Relaxed point defects in Hg2CdTe3 (Cc)

Each is one defect in a periodic cell, named by the atoms that it adds and removes. Nearby atoms may have rearranged, and its site needn't be the most stable one. Unless it was free, the lattice is the bulk crystal's, which may come from another functional.

One interstitial Al atom (AlCd12Hg24Te36), relaxed in r2SCAN+rVV10 with the lattice free:
73
Lattice="-9.5438 -6.9015 -7.5731 0.0055 -13.8163 0.0051 13.7659 13.7995 30.1075" pbc="T T T"
Hg -6.894 -14.964 -3.811
Hg -6.885 -10.398 -3.793
Cd -6.643 -5.797 -3.573
Te -4.209 -15.019 -2.929
Te -4.193 -10.325 -2.949
Te -3.981 -5.775 -2.592
Al -0.662 -12.648 -0.251
Hg -4.396 -10.318 -0.15
Cd -4.279 -15.024 -0.12
Cd -0.057 -8.166 -0.023
Hg -3.901 -5.772 0.241
Te -1.647 -10.422 0.791
Te -1.585 -1.098 0.783
Te -5.537 -12.694 0.85
Te -5.527 -8.009 0.912
Te -5.496 -3.511 0.895
Te -1.224 -5.772 1.016
Hg -1.37 -10.459 3.699
Hg -1.4 -1.09 3.703
Cd -1.348 -5.77 3.84
Te 1.331 -10.44 4.579
Te -2.715 -8.118 4.613
Te -2.723 -3.431 4.617
Te 1.305 -1.135 4.596
Te -2.812 -12.674 4.658
Te 1.324 -5.779 4.744
Hg 1.41 -10.377 7.414
Cd 1.376 -1.165 7.427
Hg -2.524 -12.695 7.487
Hg 1.296 -5.78 7.6
Te -0.003 -8.137 8.42
Te 0.003 -3.422 8.43
Te 0.095 1.134 8.433
Cd 4.06 -5.774 11.236
Hg 0.018 -8.152 11.266
Hg 0.029 -3.41 11.277
Hg 4.114 -1.209 11.337
Cd 0.108 1.122 11.265
Hg 4.116 3.464 11.315
Te 2.719 -8.064 12.189
Te 2.724 -3.496 12.207
Te 2.771 1.133 12.204
Cd 2.971 -7.914 14.999
Hg 3.013 -3.68 15.031
Cd 6.868 -1.218 15.022
Hg 2.842 1.103 15.044
Hg 6.865 3.473 15.04
Te 1.308 -5.793 15.827
Te 1.699 -1.329 15.917
Te 5.553 1.118 15.923
Te 1.726 3.557 15.935
Te 5.61 -3.545 16.048
Te 5.575 5.801 16.032
Cd 5.566 1.127 18.745
Hg 5.487 -3.459 18.906
Hg 5.496 5.737 18.888
Te 3.894 -5.773 19.658
Te 4.146 -1.133 19.706
Te 8.229 1.123 19.666
Te 4.142 3.404 19.667
Te 8.201 -3.549 19.784
Te 8.197 5.788 19.794
Hg 8.095 1.128 22.475
Hg 4.218 3.495 22.467
Hg 8.631 -3.231 22.552
Cd 8.559 5.565 22.581
Hg 5.875 -5.724 23.083
Te 6.858 -1.234 23.453
Te 6.877 3.485 23.469
Te 8.39 8.037 23.987
Cd 10.778 1.117 26.193
Hg 11.001 5.8 26.285
Hg 10.97 10.281 26.316
